Relaxed surfaces of InZr3 (Pmma)

Miller indices refer to the conventional cell with roughly a = 4.5 Å, b = 4.4 Å, c = 36.0 Å. A slab's termination, or an adsorbate's site, needn't be the most stable one. Unless it was free, the lattice is the bulk crystal's, which may come from another functional.

A (001) slab with H added as an adsorbate (HIn16Zr48), relaxed in r2SCAN with the first 56 atoms held:
65
Lattice="4.4465 4.4675 0 -4.4465 4.4675 0 0 0 48.7735" pbc="T T F"
In 0 3.351 6.309
In 0 7.818 6.309
Zr -2.223 5.584 6.355
Zr 2.223 5.584 6.355
Zr 0 1.117 8.504
Zr -2.223 3.351 8.508
Zr 2.223 3.351 8.508
Zr 0 5.584 8.504
In 0 3.351 10.759
Zr -2.223 5.584 10.795
Zr 2.223 5.584 10.795
In 0 7.818 10.759
Zr 0 1.117 12.99
Zr -2.223 3.351 12.99
Zr 2.223 3.351 12.99
Zr 0 5.584 12.99
In 0 3.351 15.23
Zr -2.223 5.584 15.237
Zr 2.223 5.584 15.237
In 0 7.818 15.23
Zr 0 1.117 17.467
Zr -2.223 3.351 17.465
Zr 2.223 3.351 17.465
Zr 0 5.584 17.467
In 0 3.351 19.723
Zr -2.223 5.584 19.682
Zr 2.223 5.584 19.682
In 0 7.818 19.723
Zr 0 1.117 21.981
Zr -2.223 3.351 21.979
Zr 2.223 3.351 21.979
Zr 0 5.584 21.981
Zr 0 3.351 24.293
Zr -2.223 5.584 24.294
Zr 2.223 5.584 24.294
Zr 0 7.818 24.293
In 0 1.117 26.55
Zr -2.223 3.351 26.591
Zr 2.223 3.351 26.591
In 0 5.584 26.55
Zr 0 3.351 28.807
Zr -2.223 5.584 28.809
Zr 2.223 5.584 28.809
Zr 0 7.818 28.807
In 0 1.117 31.043
Zr -2.223 3.351 31.037
Zr 2.223 3.351 31.037
In 0 5.584 31.043
Zr 0 3.351 33.283
Zr -2.223 5.584 33.284
Zr 2.223 5.584 33.284
Zr 0 7.818 33.283
In 0 1.117 35.515
Zr -2.223 3.351 35.479
Zr 2.223 3.351 35.479
In 0 5.584 35.515
Zr 2.224 5.584 37.705
Zr 0 3.351 37.78
Zr -2.224 5.584 37.793
Zr 0 7.818 37.78
Zr 2.223 3.206 39.947
Zr -2.224 3.495 39.947
H -2.232 5.584 39.865
In -0.199 1.117 40.029
In 0.198 5.584 40.024

A (001) slab with H added as an adsorbate (HIn16Zr48), relaxed in r2SCAN with the first 56 atoms held:
65
Lattice="4.4465 4.4675 0 -4.4465 4.4675 0 0 0 48.7735" pbc="T T F"
In 0 3.351 6.309
In 0 7.818 6.309
Zr -2.223 5.584 6.355
Zr 2.223 5.584 6.355
Zr 0 1.117 8.504
Zr -2.223 3.351 8.508
Zr 2.223 3.351 8.508
Zr 0 5.584 8.504
In 0 3.351 10.759
Zr -2.223 5.584 10.795
Zr 2.223 5.584 10.795
In 0 7.818 10.759
Zr 0 1.117 12.99
Zr -2.223 3.351 12.99
Zr 2.223 3.351 12.99
Zr 0 5.584 12.99
In 0 3.351 15.23
Zr -2.223 5.584 15.237
Zr 2.223 5.584 15.237
In 0 7.818 15.23
Zr 0 1.117 17.467
Zr -2.223 3.351 17.465
Zr 2.223 3.351 17.465
Zr 0 5.584 17.467
In 0 3.351 19.723
Zr -2.223 5.584 19.682
Zr 2.223 5.584 19.682
In 0 7.818 19.723
Zr 0 1.117 21.981
Zr -2.223 3.351 21.979
Zr 2.223 3.351 21.979
Zr 0 5.584 21.981
Zr 0 3.351 24.293
Zr -2.223 5.584 24.294
Zr 2.223 5.584 24.294
Zr 0 7.818 24.293
In 0 1.117 26.55
Zr -2.223 3.351 26.591
Zr 2.223 3.351 26.591
In 0 5.584 26.55
Zr 0 3.351 28.807
Zr -2.223 5.584 28.809
Zr 2.223 5.584 28.809
Zr 0 7.818 28.807
In 0 1.117 31.043
Zr -2.223 3.351 31.037
Zr 2.223 3.351 31.037
In 0 5.584 31.043
Zr 0 3.351 33.283
Zr -2.223 5.584 33.284
Zr 2.223 5.584 33.284
Zr 0 7.818 33.283
In 0 1.117 35.515
Zr -2.223 3.351 35.479
Zr 2.223 3.351 35.479
In 0 5.584 35.515
Zr 0 3.371 37.712
Zr 0 7.796 37.694
Zr -2.235 5.598 37.808
Zr 2.235 5.598 37.808
In 0 0.852 39.948
In 0 5.761 40.004
Zr -1.835 3.332 40.074
Zr 1.835 3.332 40.074
H 0 2.801 40.972

A (001) slab with H added as an adsorbate (HIn16Zr48), relaxed in r2SCAN with the first 56 atoms held:
65
Lattice="4.4465 4.4675 0 -4.4465 4.4675 0 0 0 48.7735" pbc="T T F"
In 0 3.351 6.309
In 0 7.818 6.309
Zr -2.223 5.584 6.355
Zr 2.223 5.584 6.355
Zr 0 1.117 8.504
Zr -2.223 3.351 8.508
Zr 2.223 3.351 8.508
Zr 0 5.584 8.504
In 0 3.351 10.759
Zr -2.223 5.584 10.795
Zr 2.223 5.584 10.795
In 0 7.818 10.759
Zr 0 1.117 12.99
Zr -2.223 3.351 12.99
Zr 2.223 3.351 12.99
Zr 0 5.584 12.99
In 0 3.351 15.23
Zr -2.223 5.584 15.237
Zr 2.223 5.584 15.237
In 0 7.818 15.23
Zr 0 1.117 17.467
Zr -2.223 3.351 17.465
Zr 2.223 3.351 17.465
Zr 0 5.584 17.467
In 0 3.351 19.723
Zr -2.223 5.584 19.682
Zr 2.223 5.584 19.682
In 0 7.818 19.723
Zr 0 1.117 21.981
Zr -2.223 3.351 21.979
Zr 2.223 3.351 21.979
Zr 0 5.584 21.981
Zr 0 3.351 24.293
Zr -2.223 5.584 24.294
Zr 2.223 5.584 24.294
Zr 0 7.818 24.293
In 0 1.117 26.55
Zr -2.223 3.351 26.591
Zr 2.223 3.351 26.591
In 0 5.584 26.55
Zr 0 3.351 28.807
Zr -2.223 5.584 28.809
Zr 2.223 5.584 28.809
Zr 0 7.818 28.807
In 0 1.117 31.043
Zr -2.223 3.351 31.037
Zr 2.223 3.351 31.037
In 0 5.584 31.043
Zr 0 3.351 33.283
Zr -2.223 5.584 33.284
Zr 2.223 5.584 33.284
Zr 0 7.818 33.283
In 0 1.117 35.515
Zr -2.223 3.351 35.479
Zr 2.223 3.351 35.479
In 0 5.584 35.515
Zr 2.222 5.541 37.75
Zr 0.012 3.364 37.76
Zr -2.208 5.596 37.762
Zr -0.044 7.819 37.753
Zr -2.244 3.325 39.786
In 0.046 1.162 39.92
In 0.009 5.594 39.977
Zr 2.345 3.478 40.109
H 3.523 4.647 41.283

A (001) slab with H added as an adsorbate (HIn16Zr48), relaxed in r2SCAN with the first 56 atoms held:
65
Lattice="4.4465 4.4675 0 -4.4465 4.4675 0 0 0 48.7735" pbc="T T F"
In 0 3.351 6.309
In 0 7.818 6.309
Zr -2.223 5.584 6.355
Zr 2.223 5.584 6.355
Zr 0 1.117 8.504
Zr -2.223 3.351 8.508
Zr 2.223 3.351 8.508
Zr 0 5.584 8.504
In 0 3.351 10.759
Zr -2.223 5.584 10.795
Zr 2.223 5.584 10.795
In 0 7.818 10.759
Zr 0 1.117 12.99
Zr -2.223 3.351 12.99
Zr 2.223 3.351 12.99
Zr 0 5.584 12.99
In 0 3.351 15.23
Zr -2.223 5.584 15.237
Zr 2.223 5.584 15.237
In 0 7.818 15.23
Zr 0 1.117 17.467
Zr -2.223 3.351 17.465
Zr 2.223 3.351 17.465
Zr 0 5.584 17.467
In 0 3.351 19.723
Zr -2.223 5.584 19.682
Zr 2.223 5.584 19.682
In 0 7.818 19.723
Zr 0 1.117 21.981
Zr -2.223 3.351 21.979
Zr 2.223 3.351 21.979
Zr 0 5.584 21.981
Zr 0 3.351 24.293
Zr -2.223 5.584 24.294
Zr 2.223 5.584 24.294
Zr 0 7.818 24.293
In 0 1.117 26.55
Zr -2.223 3.351 26.591
Zr 2.223 3.351 26.591
In 0 5.584 26.55
Zr 0 3.351 28.807
Zr -2.223 5.584 28.809
Zr 2.223 5.584 28.809
Zr 0 7.818 28.807
In 0 1.117 31.043
Zr -2.223 3.351 31.037
Zr 2.223 3.351 31.037
In 0 5.584 31.043
Zr 0 3.351 33.283
Zr -2.223 5.584 33.284
Zr 2.223 5.584 33.284
Zr 0 7.818 33.283
In 0 1.117 35.515
Zr -2.223 3.351 35.479
Zr 2.223 3.351 35.479
In 0 5.584 35.515
Zr 0 3.348 37.758
Zr -2.225 5.584 37.757
Zr 2.225 5.584 37.757
Zr 0 7.82 37.758
In 0 1.117 39.933
Zr -2.223 3.351 39.89
Zr 2.223 3.351 39.89
In 0 5.584 39.954
H 0 1.117 41.703
